Relaxed structures from a DFT study of interstitial H in amorphous InGaZnO4 of low density (5.53 g/cm³)

They can include metastable forms and reference structures, such as a clean host or a free molecule. Learned potentials proposed many of the starting structures, and made any amorphous part.

A periodic cell (Ga24HIn24O96Zn24, charge +1), relaxed in HSE06:
169
Lattice="13.1141 0 0 0 13.1141 0 0 0 13.1141" pbc="T T T"
Ga 7.279 3.374 0.047
H 8.787 8.846 0.189
O 5.532 2.924 0.388
O 11.398 6.16 0.407
O 11.816 9.695 0.352
O 11.928 0.438 0.493
In 9.356 6.166 0.47
O 7.949 1.673 0.593
O 3.577 5.324 0.644
Zn 0.63 10.111 0.642
O 2.163 2.252 0.705
Zn 1.983 4.149 0.864
O 6.613 9.288 0.896
O 6.094 12.249 0.921
O 3.837 8.303 1.01
Ga 4.819 9.919 1.017
O 8.149 4.583 1.135
In 7.758 11.085 1.101
O 2.253 12.282 1.29
Ga 4.317 6.681 1.65
O 6.144 6.555 1.69
Ga 2.568 0.89 1.848
O 9.761 0.409 1.977
O 9.33 7.528 2.126
In 10.8 9.1 2.079
O 9.435 10.588 2.138
O 4.387 1.018 2.165
Zn 4.719 2.988 2.159
Zn 12.316 5.822 2.183
Ga 11.573 0.654 2.297
Ga 8.356 1.49 2.414
O 0.859 4.649 2.424
O 1.252 9.798 2.442
O 12.407 7.732 2.483
O 4.292 10.757 2.594
Ga 2.479 11.126 2.729
O 11.717 2.418 2.862
Ga 7.592 4.483 2.982
In 7.341 7.734 2.983
In 5.451 12.563 2.993
O 1.548 1.275 3.281
Zn 0.449 2.791 3.288
O 8.841 3.052 3.28
O 3.407 6.516 3.259
O 7.001 11.18 3.272
O 6.014 3.739 3.384
O 7.071 0.82 3.517
O 3.31 3.65 3.525
Ga 2.256 5.122 3.576
O 11.131 5.145 3.569
Ga 0.157 8.903 3.608
O 12.329 12.775 3.587
Ga 10.551 3.439 3.833
O 8.033 5.949 3.934
Zn 9.881 6.578 3.856
O 5.549 8.268 3.91
O 11.69 9.869 3.923
Zn 8.814 10.897 3.971
O 2.112 11.692 4.404
O 8.099 9.062 4.503
Ga 4.467 7.065 4.667
Ga 11.56 11.534 4.686
In 6.089 10.054 4.76
In 0.914 0.198 4.961
In 4.725 3.643 5.082
O 9.857 11.899 5.215
Ga 6.77 1.17 5.269
O 1.652 5.504 5.257
O 0.467 8.227 5.269
O 5.001 11.816 5.288
O 4.962 1.615 5.444
O 0.277 2.192 5.399
O 10.391 7.221 5.628
O 10.452 3.428 5.697
O 5.118 5.645 5.651
O 3.413 8.044 5.776
Ga 1.794 7.217 6.008
Zn 3.116 11.621 5.982
O 12.761 11.899 6.045
O 7.209 2.746 6.142
Zn 1.326 3.73 6.148
Zn 8.825 8.376 6.141
Zn 11.998 8.169 6.431
In 10.987 5.353 6.491
O 7.349 12.982 6.468
Zn 3.565 1.318 6.79
O 3.099 3.275 6.769
O 6.019 9.716 6.823
O 2.112 0.117 6.881
In 12.012 2.194 6.944
O 12.708 4.193 7.061
In 8.893 2.971 7.24
In 9.218 12.396 7.189
Zn 4.326 8.871 7.277
O 8.911 10.015 7.341
In 5.708 11.945 7.38
O 10.165 1.378 7.518
In 5.923 5.995 7.5
O 7.682 7.287 7.454
O 3.558 10.623 7.593
Zn 6.085 2.174 7.717
Ga 12.571 11.192 7.706
O 9.432 4.874 7.835
O 11.905 6.692 7.826
O 1.598 7.088 7.785
O 11.941 9.468 7.797
O 4.97 0.676 8.163
O 5.375 4.021 8.199
Zn 0.367 5.622 8.151
O 10.947 11.876 8.335
O 4.657 7.356 8.544
In 7.285 9.456 8.489
O 12.643 1.162 8.641
Ga 8.645 6.25 8.716
Zn 10.318 9.973 8.734
In 3.378 3.751 8.86
O 7.538 2.681 8.963
O 0.785 11.361 8.967
Ga 2.601 10.797 9.12
In 1.419 0.422 9.159
Zn 2.743 7.451 9.22
O 6.472 11.239 9.166
O 1.568 4.632 9.255
O 8.725 13.111 9.316
O 6.995 5.705 9.439
In 10.834 0.481 9.601
Zn 11.673 7.489 9.556
O 2.909 1.927 9.699
O 9.692 7.242 9.806
Ga 6.41 4.023 9.979
O 3.03 12.277 10.046
Zn 4.604 0.375 10.126
O 2.407 9.239 10.091
Zn 5.752 7.139 10.216
O 7.002 8.538 10.278
O 9.199 10.012 10.303
Ga 8.019 1.564 10.399
Zn 7.779 11.845 10.507
O 4.627 4.32 10.66
O 11.925 9.036 10.804
Zn 0.588 9.881 10.85
Ga 1.155 5.384 10.871
O 12.746 6.332 10.86
O 2.618 6.586 11.012
Ga 8.648 8.208 11.018
O 6.56 0.549 11.056
O 9.751 1.59 11.15
O 0.775 0.904 11.203
O 11.395 12.344 11.287
O 7.434 3.332 11.359
In 2.384 2.075 11.764
Ga 3.856 5.41 11.924
O 4.932 7.033 11.922
In 10.567 10.505 11.869
O 1.962 4.187 11.996
O 3.883 0.592 12.075
In 3.133 8.471 12.117
O 8.017 6.774 12.171
O 0.9 11.343 12.211
Ga 12.936 12.858 12.209
Zn 2.901 11.967 12.321
In 12.367 7.688 12.485
O 3.974 10.362 12.541
O 8.818 11.789 12.466
O 1.107 8.585 12.57
O 9.498 8.77 12.659
In 9.827 0.5 12.908
In 5.716 0.869 13.026
Zn 6.459 7.472 13.086

A periodic cell (Ga24HIn24O96Zn24, charge -1), relaxed in r2SCAN:
169
Lattice="13.1141 0 0 0 13.1141 0 0 0 13.1141" pbc="T T T"
Ga 7.13 3.425 0.047
H 12.356 4.78 0.049
Zn 6.451 7.431 0.029
O 5.339 3.041 0.308
O 13.025 5.376 0.418
In 9.564 6.063 0.428
O 11.995 0.589 0.458
O 11.736 10.513 0.531
O 7.705 1.69 0.629
Zn 0.512 10.18 0.558
O 2.048 2.357 0.737
O 3.395 5.352 0.673
Zn 1.695 4.282 0.822
O 5.969 12.19 0.884
O 6.471 9.243 0.977
In 7.645 11.03 1.036
O 7.995 4.647 1.084
O 3.661 8.295 1.054
Ga 4.695 9.895 1.05
O 2.155 12.334 1.274
O 6.028 6.524 1.737
Ga 4.211 6.676 1.666
Ga 2.53 0.946 1.81
In 10.669 9.189 1.763
O 9.755 0.511 1.88
O 4.379 1.05 2.083
Zn 4.652 3.075 2.127
O 9.319 7.568 2.12
O 12.35 7.711 2.079
O 9.295 10.634 2.131
Ga 11.578 0.689 2.25
O 1.223 9.77 2.312
Ga 8.306 1.535 2.382
Zn 12.456 5.761 2.383
O 4.181 10.778 2.605
O 0.904 4.572 2.729
Ga 2.369 11.149 2.7
O 11.746 2.436 2.889
Ga 7.56 4.543 2.908
In 7.317 7.793 2.912
In 5.395 12.564 2.977
O 8.852 3.106 3.212
O 1.601 1.257 3.326
O 6.064 3.655 3.346
O 3.381 6.502 3.328
O 6.905 11.157 3.276
Zn 0.478 2.766 3.42
Ga 0.063 8.839 3.373
O 7.108 0.759 3.528
O 12.31 12.753 3.512
O 3.414 3.592 3.624
Ga 2.354 5.039 3.746
O 11.171 5.19 3.728
Ga 10.545 3.451 3.817
Zn 9.845 6.641 3.781
O 11.636 9.807 3.777
O 8 5.982 3.906
O 5.523 8.28 3.898
Zn 8.736 10.906 3.955
O 2.014 11.581 4.427
O 8.059 9.084 4.542
Ga 11.534 11.476 4.584
Ga 4.501 7.049 4.691
In 6.065 10.038 4.814
In 0.896 0.169 4.957
O 0.421 8.03 4.991
In 4.895 3.576 5.119
O 9.842 11.842 5.188
Ga 6.762 1.049 5.287
O 4.964 11.788 5.335
O 4.95 1.498 5.376
O 0.304 2.183 5.433
O 1.79 5.478 5.437
O 10.347 7.246 5.564
O 10.426 3.371 5.686
O 5.173 5.628 5.665
O 3.448 8.062 5.798
Ga 1.795 7.275 5.964
Zn 3.096 11.579 5.97
O 12.655 12.002 5.986
O 7.145 2.682 6.134
Zn 1.353 3.697 6.245
Zn 11.991 8.168 6.246
Zn 8.85 8.423 6.155
In 10.972 5.363 6.396
O 7.347 12.889 6.503
Zn 3.58 1.262 6.751
O 3.135 3.205 6.796
O 2.111 0.082 6.863
In 11.974 2.191 6.925
O 6.05 9.69 6.897
O 12.694 4.208 7.05
In 8.863 2.954 7.223
In 9.231 12.277 7.21
Zn 4.347 8.849 7.336
O 8.985 9.995 7.443
O 10.131 1.342 7.53
In 5.949 6.01 7.532
O 7.708 7.307 7.465
O 11.924 9.552 7.466
In 5.685 11.873 7.462
O 3.582 10.615 7.613
Ga 12.574 11.232 7.63
O 11.877 6.741 7.739
Zn 6.085 2.114 7.762
O 9.409 4.882 7.771
O 1.518 7.305 7.752
Zn 0.368 5.724 8.038
O 4.954 0.642 8.168
O 5.414 3.994 8.182
O 10.973 11.86 8.389
O 12.635 1.204 8.641
O 4.652 7.337 8.605
In 7.347 9.402 8.578
Ga 8.67 6.255 8.72
Zn 10.489 9.906 8.821
In 3.397 3.756 8.862
O 0.811 11.418 8.863
O 7.552 2.648 8.962
In 1.42 0.436 9.148
O 1.619 4.786 9.14
Ga 2.588 10.802 9.125
Zn 2.719 7.455 9.2
O 6.482 11.181 9.259
O 8.691 13.063 9.357
O 7.021 5.697 9.454
Zn 11.697 7.499 9.519
In 10.803 0.507 9.592
O 2.918 1.932 9.712
O 9.749 7.194 9.813
Ga 6.404 4.018 9.969
O 3.051 12.28 10.047
O 2.377 9.244 10.097
Zn 4.601 0.401 10.162
Zn 5.766 7.13 10.31
O 7.115 8.422 10.332
O 11.899 9.318 10.305
Ga 7.962 1.524 10.428
O 9.19 9.957 10.399
O 4.619 4.376 10.622
Zn 7.847 11.736 10.56
Ga 1.143 5.41 10.808
O 12.678 6.299 10.8
Zn 0.541 9.834 10.785
O 2.571 6.633 11.022
O 6.441 0.611 11.062
Ga 8.828 8.167 11.145
O 0.761 0.917 11.19
O 9.693 1.604 11.169
O 11.341 12.425 11.322
O 7.386 3.331 11.364
In 2.366 2.091 11.798
In 10.693 10.442 11.823
O 2.027 4.194 11.869
Ga 3.799 5.372 11.957
O 4.901 6.979 11.992
O 3.81 0.589 12.132
O 0.923 11.347 12.094
In 2.954 8.449 12.167
Ga 12.941 12.854 12.219
Zn 2.868 11.965 12.279
O 8.096 6.965 12.35
O 8.744 11.747 12.429
O 0.818 8.577 12.486
O 10.376 8.399 12.554
O 3.856 10.323 12.56
In 12.264 7.307 12.658
In 9.894 0.392 12.848
In 5.648 0.907 13.089

A periodic cell (Ga24HIn24O96Zn24, charge -1), relaxed in HSE06:
169
Lattice="13.1141 0 0 0 13.1141 0 0 0 13.1141" pbc="T T T"
H 12.346 4.787 0.041
Zn 6.457 7.474 0.021
Ga 7.188 3.411 0.053
O 11.957 0.594 0.445
O 5.414 2.993 0.356
O 13.031 5.368 0.396
In 9.562 6.074 0.428
O 11.71 10.512 0.54
O 7.8 1.688 0.607
Zn 0.483 10.182 0.567
O 2.055 2.344 0.728
O 3.426 5.334 0.66
Zn 1.714 4.27 0.81
O 6.426 9.3 0.889
O 6.033 12.27 0.891
O 3.638 8.268 1.037
Ga 4.654 9.867 1.035
In 7.635 11.024 1.001
O 8.015 4.644 1.105
O 2.138 12.345 1.278
Ga 4.228 6.664 1.649
O 6.045 6.579 1.733
Ga 2.518 0.947 1.823
In 10.658 9.175 1.755
O 9.754 0.463 1.897
O 4.352 1.032 2.131
O 9.315 7.56 2.139
O 12.344 7.717 2.083
O 9.249 10.578 2.107
Ga 11.569 0.676 2.245
Zn 4.694 3.02 2.17
Zn 12.465 5.756 2.348
O 1.215 9.779 2.319
Ga 8.324 1.505 2.382
O 4.174 10.794 2.565
O 0.922 4.568 2.712
Ga 2.362 11.159 2.695
O 11.727 2.413 2.904
Ga 7.592 4.508 2.928
In 5.412 12.556 2.939
In 7.338 7.744 2.971
O 8.861 3.072 3.225
O 1.578 1.266 3.327
O 3.414 6.479 3.315
O 6.892 11.152 3.286
Zn 0.453 2.769 3.412
O 6.07 3.679 3.38
Ga 0.051 8.845 3.37
O 7.094 0.772 3.523
O 12.311 12.748 3.503
O 3.422 3.589 3.644
Ga 2.364 5.035 3.73
O 11.167 5.17 3.651
Ga 10.547 3.45 3.83
Zn 9.872 6.617 3.791
O 11.628 9.814 3.764
O 8.024 5.949 3.924
O 5.546 8.277 3.92
Zn 8.736 10.885 3.934
O 2.029 11.608 4.416
O 8.058 9.073 4.556
Ga 11.536 11.478 4.574
Ga 4.506 7.046 4.686
In 6.07 10.042 4.819
In 0.894 0.175 4.953
O 0.421 8.042 4.988
In 4.886 3.598 5.13
O 9.841 11.826 5.176
Ga 6.784 1.063 5.287
O 4.988 1.549 5.45
O 0.291 2.184 5.445
O 1.781 5.481 5.41
O 4.971 11.78 5.364
O 10.359 7.211 5.587
O 10.437 3.416 5.7
O 5.171 5.635 5.681
O 3.445 8.054 5.778
Ga 1.795 7.273 5.945
Zn 3.094 11.593 5.975
O 12.66 11.999 5.969
O 7.205 2.671 6.142
Zn 1.351 3.7 6.235
Zn 8.85 8.399 6.164
Zn 12.005 8.159 6.262
In 10.964 5.363 6.472
O 7.361 12.885 6.491
O 2.11 0.094 6.847
Zn 3.574 1.278 6.779
O 3.122 3.218 6.822
In 11.987 2.205 6.946
O 6.043 9.684 6.891
O 12.699 4.21 7.075
In 9.234 12.269 7.187
In 8.881 2.96 7.25
Zn 4.333 8.854 7.318
O 8.979 9.985 7.449
In 5.698 11.885 7.45
O 10.151 1.365 7.529
In 5.929 6.008 7.549
O 7.696 7.276 7.462
O 11.914 9.565 7.454
O 3.561 10.606 7.617
Ga 12.567 11.239 7.613
Zn 6.088 2.127 7.74
O 1.535 7.299 7.731
O 9.416 4.872 7.829
O 11.896 6.744 7.76
Zn 0.391 5.726 8.044
O 4.965 0.64 8.171
O 5.4 3.999 8.191
O 10.964 11.875 8.36
O 4.643 7.345 8.6
In 7.334 9.404 8.555
O 12.63 1.208 8.655
Ga 8.646 6.254 8.741
Zn 10.487 9.922 8.822
O 0.802 11.435 8.842
In 3.393 3.746 8.877
O 7.543 2.657 8.966
Ga 2.567 10.803 9.12
In 1.401 0.435 9.163
O 1.65 4.817 9.158
Zn 2.709 7.456 9.205
O 6.494 11.184 9.232
O 8.697 13.073 9.338
O 7.001 5.694 9.459
Zn 11.688 7.489 9.543
In 10.797 0.502 9.584
O 2.89 1.931 9.71
O 9.738 7.2 9.808
Ga 6.401 4.015 9.978
O 3.026 12.278 10.045
Zn 4.587 0.392 10.15
O 2.348 9.247 10.095
Zn 5.766 7.153 10.305
O 7.136 8.42 10.297
O 11.883 9.328 10.298
Ga 7.967 1.525 10.412
O 9.192 9.971 10.416
Zn 7.881 11.722 10.53
O 4.617 4.355 10.633
Ga 1.147 5.406 10.826
O 12.685 6.294 10.811
Zn 0.521 9.839 10.798
O 6.442 0.632 11.044
O 2.567 6.64 11.042
Ga 8.837 8.179 11.139
O 0.76 0.914 11.2
O 9.692 1.594 11.155
O 11.331 12.422 11.304
O 7.394 3.34 11.367
In 2.359 2.081 11.797
In 10.692 10.452 11.83
O 2.034 4.183 11.864
Ga 3.811 5.385 11.947
O 4.91 6.978 11.983
O 3.818 0.595 12.122
O 0.889 11.356 12.104
In 2.907 8.451 12.171
Ga 12.911 12.864 12.212
Zn 2.842 11.975 12.284
O 8.107 6.994 12.355
O 8.746 11.762 12.427
O 10.385 8.412 12.544
O 0.785 8.575 12.493
O 3.8 10.314 12.564
In 12.245 7.293 12.658
In 9.858 0.414 12.855
In 5.672 0.919 13.041

A periodic cell (Ga24HIn24O96Zn24, charge -1), relaxed in r2SCAN:
169
Lattice="13.1141 0 0 0 13.1141 0 0 0 13.1141" pbc="T T T"
Zn 6.521 7.473 0.028
Ga 7.198 3.342 0.088
In 9.488 5.843 0.183
O 5.433 2.902 0.397
O 11.966 0.502 0.524
O 11.662 6.238 0.464
O 11.765 10.227 0.465
O 7.863 1.611 0.62
O 3.493 5.364 0.639
Zn 0.55 10.108 0.626
O 2.193 2.305 0.767
Zn 1.89 4.205 0.871
O 6.027 12.136 0.949
O 6.529 9.244 1.006
O 3.71 8.336 1.064
Ga 4.767 9.932 1.065
In 7.747 10.999 1.142
O 7.972 4.566 1.174
O 2.221 12.293 1.333
In 10.605 8.824 1.512
O 6.054 6.516 1.691
Ga 4.248 6.714 1.67
Ga 2.569 0.902 1.878
O 9.249 7.243 1.931
O 9.764 0.376 1.99
O 4.395 1.001 2.188
Zn 4.677 3.003 2.18
Zn 12.344 5.927 2.24
O 9.386 10.335 2.169
Ga 11.588 0.628 2.326
Ga 8.359 1.479 2.425
O 1.125 9.823 2.45
O 0.839 4.675 2.49
O 12.099 7.839 2.643
O 4.223 10.738 2.664
Ga 2.399 11.11 2.763
O 11.733 2.398 2.892
In 7.344 7.684 2.912
Ga 7.552 4.486 2.994
In 5.439 12.536 3.053
O 1.528 1.273 3.302
O 8.855 3.052 3.274
O 3.375 6.51 3.299
O 7.041 11.195 3.31
Zn 0.455 2.821 3.353
O 5.997 3.69 3.429
O 7.071 0.82 3.531
O 3.293 3.628 3.56
Ga 2.245 5.108 3.647
Ga 13.083 9.022 3.635
O 12.328 12.732 3.62
O 11.22 5.15 3.73
Zn 9.894 6.604 3.718
Ga 10.561 3.434 3.839
O 5.537 8.231 3.889
O 8.027 5.929 3.974
Zn 8.895 10.78 3.987
O 8.067 9.016 4.485
O 11.669 9.857 4.506
O 2.025 11.64 4.463
Ga 4.455 7.059 4.696
In 6.095 10.016 4.744
Ga 11.513 11.627 4.835
In 0.918 0.227 5.009
In 4.722 3.627 5.127
O 0.49 8.176 5.183
O 9.764 11.989 5.216
Ga 6.764 1.184 5.277
O 1.69 5.493 5.346
O 4.989 11.798 5.279
O 4.941 1.569 5.425
O 0.307 2.239 5.424
O 10.315 7.25 5.509
O 10.468 3.365 5.703
O 5.106 5.64 5.691
O 3.417 8.046 5.822
Zn 3.121 11.606 5.978
Ga 1.762 7.245 6.052
Zn 8.806 8.347 6.111
Zn 11.861 8.399 6.132
O 7.183 2.766 6.162
O 12.651 12.179 6.205
Zn 1.327 3.762 6.261
In 11.043 5.394 6.318
O 7.305 13.026 6.525
Zn 3.593 1.3 6.814
O 3.125 3.253 6.793
O 6.02 9.706 6.821
O 2.138 0.108 6.911
In 12.01 2.192 6.963
O 12.694 4.203 7.122
In 8.908 3.014 7.237
In 9.176 12.403 7.233
Zn 4.342 8.849 7.313
O 8.907 10.028 7.324
O 7.68 7.311 7.446
In 5.688 11.92 7.404
In 5.951 5.999 7.53
O 10.15 1.383 7.581
O 11.96 6.8 7.564
O 3.595 10.631 7.595
O 9.477 4.937 7.742
O 11.917 9.496 7.735
Zn 6.132 2.13 7.762
O 1.608 7.152 7.844
Ga 12.552 11.236 7.767
O 4.974 0.676 8.197
O 5.419 4.005 8.231
Zn 0.305 5.703 8.199
O 10.918 11.875 8.414
In 7.291 9.415 8.49
O 4.717 7.37 8.614
O 12.655 1.18 8.681
Ga 8.718 6.291 8.681
Zn 10.282 9.986 8.745
In 3.413 3.761 8.88
O 7.583 2.678 8.98
O 0.815 11.364 8.983
Ga 2.648 10.81 9.13
In 1.441 0.443 9.194
O 1.599 4.644 9.193
Zn 2.8 7.448 9.249
Zn 11.771 7.78 9.188
O 6.469 11.206 9.19
O 8.682 13.089 9.353
O 7.075 5.704 9.45
In 10.81 0.524 9.629
O 9.784 7.367 9.663
O 2.953 1.941 9.753
Ga 6.434 4.034 9.988
O 3.066 12.3 10.04
O 2.471 9.254 10.105
Zn 4.633 0.379 10.18
Zn 5.868 7.149 10.305
O 7.122 8.53 10.3
O 9.196 10.064 10.35
Ga 7.971 1.53 10.437
O 12.773 6.346 10.51
Zn 7.804 11.764 10.542
O 12.038 9.171 10.586
O 4.636 4.386 10.678
Ga 1.153 5.369 10.82
Zn 0.651 9.96 10.825
O 2.601 6.587 11.039
O 6.51 0.504 11.087
Ga 8.808 8.189 11.079
O 0.789 0.917 11.238
O 9.698 1.581 11.19
O 11.384 12.42 11.325
O 7.333 3.253 11.389
In 2.394 2.1 11.817
In 10.636 10.498 11.836
Ga 3.891 5.482 11.949
O 1.817 4.171 12.014
O 4.936 7.093 11.963
O 3.855 0.575 12.137
In 12.248 7.598 12.141
O 8.021 6.873 12.175
In 3.053 8.489 12.158
O 0.953 11.375 12.202
H 9.918 4.508 12.254
Ga 12.949 12.866 12.254
O 10.161 8.42 12.442
Zn 2.89 11.981 12.381
O 0.971 8.593 12.519
O 8.792 11.733 12.502
O 3.943 10.371 12.573
In 9.849 0.438 12.918
In 5.697 0.817 13.105

A periodic cell (Ga24HIn24O96Zn24, charge -1), relaxed in HSE06:
169
Lattice="13.1141 0 0 0 13.1141 0 0 0 13.1141" pbc="T T T"
Zn 6.534 7.529 0.016
Ga 7.259 3.324 0.096
In 9.466 5.855 0.19
O 11.629 6.242 0.412
O 11.94 0.508 0.52
O 5.519 2.823 0.455
O 11.735 10.261 0.488
O 7.981 1.627 0.607
O 3.524 5.341 0.598
Zn 0.514 10.099 0.636
O 2.288 2.306 0.768
Zn 1.9 4.194 0.851
O 6.498 9.302 0.948
O 3.682 8.296 1.05
O 6.097 12.24 0.976
Ga 4.726 9.88 1.072
In 7.741 11.01 1.132
O 7.957 4.574 1.196
O 2.221 12.314 1.337
In 10.589 8.828 1.502
Ga 4.257 6.685 1.649
O 6.063 6.568 1.671
Ga 2.554 0.912 1.915
O 9.244 7.249 1.943
O 9.768 0.333 2.016
Zn 4.709 2.931 2.223
Zn 12.333 5.926 2.181
O 9.345 10.302 2.161
Ga 11.582 0.609 2.333
O 4.341 0.983 2.331
Ga 8.384 1.455 2.43
O 0.852 4.678 2.469
O 1.128 9.837 2.455
O 12.118 7.851 2.581
O 4.218 10.744 2.638
Ga 2.398 11.125 2.757
O 11.699 2.372 2.918
In 7.352 7.648 2.947
Ga 7.554 4.455 3.014
In 5.454 12.53 3.041
O 1.44 1.277 3.275
Zn 0.411 2.844 3.343
O 8.848 3.032 3.287
O 3.406 6.469 3.282
O 7.025 11.183 3.32
O 7.072 0.83 3.529
O 5.979 3.713 3.461
O 3.274 3.612 3.59
Ga 2.243 5.099 3.637
O 11.206 5.135 3.621
Ga 13.082 9.007 3.615
O 12.32 12.712 3.622
Zn 9.898 6.571 3.725
Ga 10.55 3.445 3.844
O 5.543 8.224 3.892
O 8.027 5.907 3.979
Zn 8.885 10.763 3.981
O 2.049 11.691 4.443
O 8.056 8.997 4.492
O 11.672 9.835 4.493
Ga 4.459 7.046 4.686
In 6.09 10.007 4.742
Ga 11.521 11.601 4.831
In 0.901 0.235 5.002
In 4.689 3.644 5.137
O 0.489 8.16 5.158
O 9.776 11.956 5.221
Ga 6.796 1.21 5.273
O 1.686 5.491 5.331
O 4.995 11.79 5.296
O 0.298 2.24 5.447
O 4.992 1.626 5.515
O 10.32 7.213 5.523
O 10.48 3.431 5.712
O 5.1 5.642 5.706
O 3.41 8.03 5.793
Ga 1.758 7.239 6.037
Zn 3.114 11.622 5.982
Zn 8.8 8.316 6.112
Zn 11.871 8.395 6.124
O 7.255 2.765 6.167
O 12.674 12.136 6.188
Zn 1.327 3.77 6.263
In 11.032 5.4 6.402
O 7.325 13.028 6.505
Zn 3.589 1.311 6.844
O 3.118 3.263 6.816
O 6.004 9.69 6.806
O 2.134 0.119 6.896
In 12.03 2.216 6.993
O 12.704 4.209 7.163
In 9.19 12.426 7.21
In 8.934 3.028 7.263
Zn 4.318 8.843 7.29
O 8.9 10.003 7.321
O 7.667 7.273 7.446
In 5.705 11.937 7.375
In 5.936 5.993 7.542
O 10.178 1.408 7.568
O 11.983 6.813 7.567
O 3.56 10.608 7.586
Zn 6.14 2.147 7.733
O 11.899 9.497 7.733
O 9.489 4.931 7.813
O 1.622 7.167 7.827
Ga 12.548 11.226 7.76
O 4.993 0.675 8.199
O 5.414 4.009 8.246
Zn 0.324 5.723 8.226
O 10.914 11.888 8.382
In 7.275 9.418 8.454
O 4.704 7.367 8.605
O 12.658 1.176 8.693
Ga 8.697 6.294 8.712
Zn 10.262 10.011 8.741
In 3.418 3.748 8.895
O 7.583 2.687 8.982
O 0.8 11.358 8.982
Ga 2.628 10.798 9.12
O 6.477 11.209 9.144
In 1.429 0.433 9.212
O 1.654 4.696 9.209
Zn 11.767 7.802 9.181
Zn 2.783 7.434 9.265
O 8.7 13.1 9.319
O 7.06 5.703 9.467
In 10.819 0.512 9.625
O 9.781 7.386 9.655
O 2.929 1.945 9.758
Ga 6.437 4.03 9.994
O 3.044 12.297 10.007
O 2.454 9.251 10.112
Zn 4.618 0.357 10.156
Zn 5.873 7.188 10.28
O 7.149 8.541 10.258
Ga 7.991 1.532 10.417
O 9.204 10.093 10.367
O 12.796 6.354 10.497
Zn 7.818 11.77 10.502
O 12.03 9.18 10.591
O 4.64 4.376 10.695
Ga 1.151 5.352 10.845
Zn 0.634 9.982 10.833
O 6.546 0.483 11.059
O 2.601 6.577 11.076
Ga 8.825 8.221 11.068
O 9.711 1.563 11.172
O 0.8 0.899 11.255
O 11.399 12.411 11.3
O 7.319 3.232 11.393
In 2.387 2.087 11.823
Ga 3.952 5.53 11.933
O 4.952 7.135 11.941
In 10.631 10.522 11.856
O 1.685 4.106 12.028
O 3.877 0.567 12.11
In 12.233 7.6 12.113
O 8.041 6.918 12.176
In 3.01 8.496 12.159
O 0.938 11.38 12.223
H 9.852 4.485 12.289
Ga 12.932 12.866 12.26
O 10.169 8.45 12.439
Zn 2.877 11.991 12.433
O 0.941 8.591 12.524
O 8.812 11.752 12.521
O 3.904 10.36 12.597
In 9.835 0.462 12.932
In 5.739 0.814 13.026
